Relaxed structures from a DFT study of one V atom on free-standing pristine monolayer 1H-MoTe2

They can include metastable forms and reference structures, such as a clean host or a free molecule. Learned potentials proposed many of the starting structures, and made any amorphous part.

A slab (Mo21Te42V, net moment 3 μB), relaxed in r2SCAN+rVV10:
64
Lattice="15.928 3.0653 0 -10.6187 12.2614 0 0 0 18" pbc="T T F"
Te 5.307 1.024 6.476
Te -0.007 4.08 6.475
Te 3.538 4.082 6.475
Te 7.077 4.084 6.467
Te 10.62 4.089 6.468
Te 14.155 4.086 6.476
Te 1.765 7.143 6.464
Te 12.388 7.147 6.464
Te -5.316 7.155 6.475
Te -1.779 7.161 6.465
Te 5.312 7.157 6.466
Te 8.844 7.155 6.467
Te -3.546 10.226 6.474
Te 0.009 10.22 6.466
Te 3.547 10.218 6.475
Te 7.079 10.218 6.475
Te -1.777 13.285 6.465
Te 1.773 13.287 6.474
Te 1.768 0.989 6.574
Te -7.109 10.235 6.575
Te 5.336 13.3 6.576
Mo 7.073 2.042 8.271
Mo 10.608 2.041 8.261
Mo -0.052 2.063 8.294
Mo 3.586 2.067 8.293
Mo -1.778 5.12 8.26
Mo 1.765 5.106 8.271
Mo 5.311 5.118 8.261
Mo 8.846 5.109 8.259
Mo 12.391 5.108 8.271
Mo -3.544 8.181 8.271
Mo -0.001 8.174 8.259
Mo 3.53 8.164 8.261
Mo 7.078 8.18 8.271
Mo 10.624 8.167 8.261
Mo -1.76 11.239 8.26
Mo 1.775 11.24 8.271
Mo 5.317 11.185 8.294
Mo 8.841 11.185 8.293
Mo -5.268 11.274 8.294
Mo 3.493 14.337 8.293
Mo -8.85 11.241 8.419
Te 5.331 1.038 10.1
Te 1.767 1.173 10.134
Te -3.541 4.088 10.061
Te -0.023 4.122 10.071
Te 3.554 4.124 10.073
Te 7.081 4.094 10.057
Te 10.609 4.088 10.056
Te 14.131 4.1 10.1
Te -5.288 7.12 10.072
Te 8.851 7.146 10.056
Te -1.771 7.16 10.059
Te 1.761 7.15 10.06
Te 5.307 7.153 10.06
Te -6.95 10.143 10.133
Te -3.501 10.219 10.072
Te 0.004 10.214 10.059
Te 3.519 10.183 10.072
Te 7.079 10.19 10.101
Te 5.177 13.208 10.132
Te -1.771 13.283 10.06
Te 1.729 13.28 10.073
V -8.85 11.24 11.536

A slab (Mo21Te42V, net moment 3 μB), relaxed in r2SCAN+rVV10:
64
Lattice="15.928 3.0653 0 -10.6187 12.2614 0 0 0 18" pbc="T T F"
Te -3.541 4.104 6.247
Te 3.533 4.098 6.244
Te 7.072 4.087 6.239
Te 10.613 4.083 6.249
Te 8.848 7.156 6.243
Te -1.767 13.281 6.245
Te 1.762 1.03 6.269
Te -0.004 4.078 6.286
Te 14.16 4.095 6.269
Te 1.764 7.149 6.259
Te -5.316 7.166 6.263
Te -1.769 7.154 6.261
Te 5.306 7.158 6.255
Te -7.082 10.227 6.259
Te -3.536 10.219 6.254
Te 0.007 10.221 6.268
Te 3.54 10.215 6.257
Te 7.075 10.22 6.252
Te -5.306 13.279 6.251
Te 1.772 13.288 6.259
Te 5.308 13.29 6.294
Mo 7.087 2.046 8.039
Mo 3.552 2.064 8.028
Mo 5.307 5.108 8.041
Mo 8.837 5.112 8.037
Mo 12.369 5.132 8.028
Mo 7.085 8.178 8.047
Mo 10.613 8.178 8.045
Mo -0.003 2.036 8.088
Mo -1.778 5.118 8.065
Mo 1.773 5.114 8.063
Mo -3.535 8.183 8.054
Mo 0 8.172 8.058
Mo 3.53 8.174 8.054
Mo -5.305 11.229 8.056
Mo -1.774 11.247 8.053
Mo 1.784 11.247 8.061
Mo 5.309 11.202 8.063
Mo 8.832 11.25 8.057
Mo -8.822 11.255 8.071
Mo -0.006 14.293 8.052
Mo 3.51 14.319 8.071
Te 5.317 1.03 9.834
Te 3.55 4.091 9.847
Te 7.077 4.088 9.836
Te 10.606 4.094 9.83
Te 5.312 7.148 9.839
Te 8.848 7.147 9.84
Te -5.313 7.155 9.841
Te 12.373 7.16 9.849
Te 0 10.223 9.846
Te -1.778 13.288 9.85
Te 5.308 13.272 9.806
Te 1.783 1.032 9.91
Te -0.002 4.099 9.863
Te 14.14 4.098 9.91
Te -1.773 7.16 9.858
Te 1.767 7.153 9.857
Te -7.064 10.217 9.866
Te -3.534 10.221 9.854
Te 3.532 10.2 9.862
Te 7.087 10.198 9.859
Te 1.75 13.284 9.866
V 5.304 15.192 11.761

A slab (Mo21Te42V, net moment 3 μB), relaxed in r2SCAN+rVV10:
64
Lattice="15.928 3.0653 0 -10.6187 12.2614 0 0 0 18" pbc="T T F"
Te -0.031 4.07 6.474
Te 7.049 4.073 6.475
Te 10.584 4.073 6.464
Te 14.134 4.074 6.474
Te -5.342 7.139 6.466
Te -1.798 7.131 6.464
Te 1.736 7.129 6.474
Te 5.28 7.131 6.474
Te 8.819 7.133 6.466
Te 12.362 7.139 6.466
Te -7.107 10.202 6.475
Te -3.574 10.205 6.474
Te -0.036 10.209 6.464
Te 3.507 10.193 6.464
Te 7.054 10.206 6.464
Te -1.804 13.275 6.474
Te 1.75 13.27 6.464
Te 5.289 13.268 6.474
Te 1.769 1.023 6.574
Te 5.251 1.023 6.573
Te 3.51 4.038 6.574
Mo -0.072 2.06 8.292
Mo 7.091 2.062 8.293
Mo -1.795 5.091 8.27
Mo 1.69 5.112 8.293
Mo 5.329 5.115 8.292
Mo 8.816 5.091 8.27
Mo 12.349 5.092 8.26
Mo -3.563 8.151 8.26
Mo -0.035 8.169 8.26
Mo 3.506 8.155 8.27
Mo 7.053 8.168 8.26
Mo 10.589 8.159 8.258
Mo -8.87 11.171 8.293
Mo -5.344 11.171 8.292
Mo -1.8 11.229 8.27
Mo 1.74 11.224 8.258
Mo 5.273 11.214 8.26
Mo 8.82 11.228 8.27
Mo -0.017 14.289 8.26
Mo 3.515 14.288 8.27
Mo 3.51 2.028 8.417
Te 1.61 0.931 10.133
Te -0.055 4.084 10.099
Te 7.073 4.087 10.099
Te 10.59 4.071 10.059
Te 14.089 4.068 10.071
Te 3.51 4.222 10.132
Te -5.335 7.13 10.056
Te -1.799 7.137 10.059
Te 8.823 7.143 10.055
Te 12.352 7.137 10.056
Te 1.72 7.171 10.07
Te 5.296 7.173 10.071
Te -7.107 10.174 10.099
Te -3.546 10.17 10.071
Te -0.028 10.208 10.059
Te 3.504 10.2 10.059
Te 7.049 10.202 10.059
Te -5.208 13.193 10.133
Te 5.261 13.233 10.071
Te -1.759 13.268 10.07
Te 1.745 13.263 10.059
V 3.51 2.029 11.536

A slab (Mo21Te42V, net moment 3 μB), relaxed in r2SCAN+rVV10:
64
Lattice="15.928 3.0653 0 -10.6187 12.2614 0 0 0 18" pbc="T T F"
Te 14.159 4.287 7.055
Te -0.159 10.152 7.081
Te 7.236 10.154 7.082
Te 1.764 1.095 7.195
Te 5.276 1.053 7.203
Te -3.555 4.135 7.199
Te 3.546 4.146 7.208
Te 7.082 4.106 7.207
Te 10.624 4.133 7.19
Te 0.02 4.152 7.2
Te -5.272 7.181 7.193
Te -1.78 7.154 7.203
Te 1.767 7.207 7.194
Te 5.327 7.191 7.204
Te 8.869 7.156 7.203
Te -7.067 10.23 7.201
Te -3.582 10.242 7.193
Te -1.816 13.29 7.213
Te 1.672 13.303 7.234
Te 5.395 13.315 7.235
Te 3.542 10.276 7.258
Mo 0.006 2.123 8.999
Mo 3.521 2.102 8.999
Mo 7.042 2.055 9
Mo 10.526 2.131 9
Mo -1.774 5.124 8.999
Mo 8.868 5.125 8.999
Mo 1.774 5.186 8.999
Mo 5.33 5.155 8.999
Mo 12.377 5.173 9
Mo -7.05 8.158 8.999
Mo -3.531 8.209 8.999
Mo -0.025 8.204 8.999
Mo 3.542 8.173 8.999
Mo 7.116 8.205 8.999
Mo 10.618 8.22 8.999
Mo 1.37 11.102 8.999
Mo 5.708 11.111 8.999
Mo -1.808 11.209 8.999
Mo -8.766 11.34 8.999
Mo -5.326 11.258 8.999
Mo 3.537 12.451 8.999
V 3.536 14.891 9
Te 3.542 10.276 10.74
Te 1.764 1.095 10.803
Te 5.276 1.053 10.795
Te -3.555 4.136 10.8
Te 3.546 4.146 10.79
Te 7.081 4.106 10.792
Te 10.624 4.133 10.809
Te 0.02 4.152 10.798
Te -5.272 7.181 10.805
Te -1.78 7.154 10.795
Te 1.767 7.207 10.804
Te 5.327 7.191 10.793
Te 8.869 7.156 10.795
Te -7.068 10.23 10.797
Te -3.582 10.241 10.806
Te -1.816 13.29 10.787
Te 1.673 13.301 10.765
Te 5.395 13.316 10.763
Te 14.159 4.289 10.945
Te -0.158 10.152 10.918
Te 7.236 10.154 10.917

A slab (Mo21Te42V, net moment 3 μB), relaxed in r2SCAN+rVV10:
64
Lattice="15.928 3.0653 0 -10.6187 12.2614 0 0 0 18" pbc="T T F"
Te 0 4.249 7.083
Te -6.941 10.135 7.083
Te 1.627 13.205 7.083
Te -3.521 4.092 7.199
Te 3.527 4.119 7.207
Te 7.054 4.085 7.207
Te 10.595 4.065 7.206
Te -5.286 7.123 7.202
Te 8.861 7.134 7.208
Te -1.78 7.176 7.198
Te 1.782 7.19 7.201
Te 5.317 7.175 7.207
Te -3.516 10.213 7.196
Te -0.02 10.198 7.196
Te 3.523 10.235 7.201
Te 7.109 10.212 7.206
Te -5.317 13.263 7.199
Te -1.809 13.278 7.203
Te 1.785 1.04 7.257
Te 14.132 4.093 7.259
Te 5.316 13.261 7.257
V -0.001 0 9
Mo 7.048 2.03 9
Mo 3.587 2.081 9
Mo -0.006 2.428 9
Mo -1.741 5.142 9
Mo 5.293 5.134 9
Mo 8.833 5.085 9
Mo 12.328 5.135 9
Mo 1.735 5.154 9
Mo -7.027 8.18 9
Mo -3.538 8.18 9
Mo -0.006 8.175 9
Mo 3.54 8.206 9
Mo 7.105 8.176 9
Mo 10.644 8.156 9
Mo -8.514 11.052 9
Mo -5.296 11.194 9
Mo -1.769 11.235 9
Mo 5.317 11.18 9
Mo 1.719 11.25 9
Mo 3.209 14.106 9
Mo -0.022 14.259 9
Te 1.785 1.04 10.743
Te 14.132 4.093 10.742
Te 5.316 13.261 10.743
Te -3.521 4.092 10.801
Te 3.527 4.119 10.793
Te 7.053 4.085 10.792
Te 10.594 4.065 10.794
Te -5.286 7.123 10.797
Te 8.861 7.134 10.792
Te -1.78 7.177 10.802
Te 1.782 7.19 10.798
Te 5.317 7.175 10.792
Te -3.516 10.213 10.803
Te -0.02 10.198 10.803
Te 3.523 10.234 10.799
Te 7.109 10.211 10.794
Te -5.317 13.263 10.8
Te -1.81 13.278 10.796
Te 0.001 4.25 10.917
Te -6.941 10.135 10.917
Te 1.626 13.204 10.917
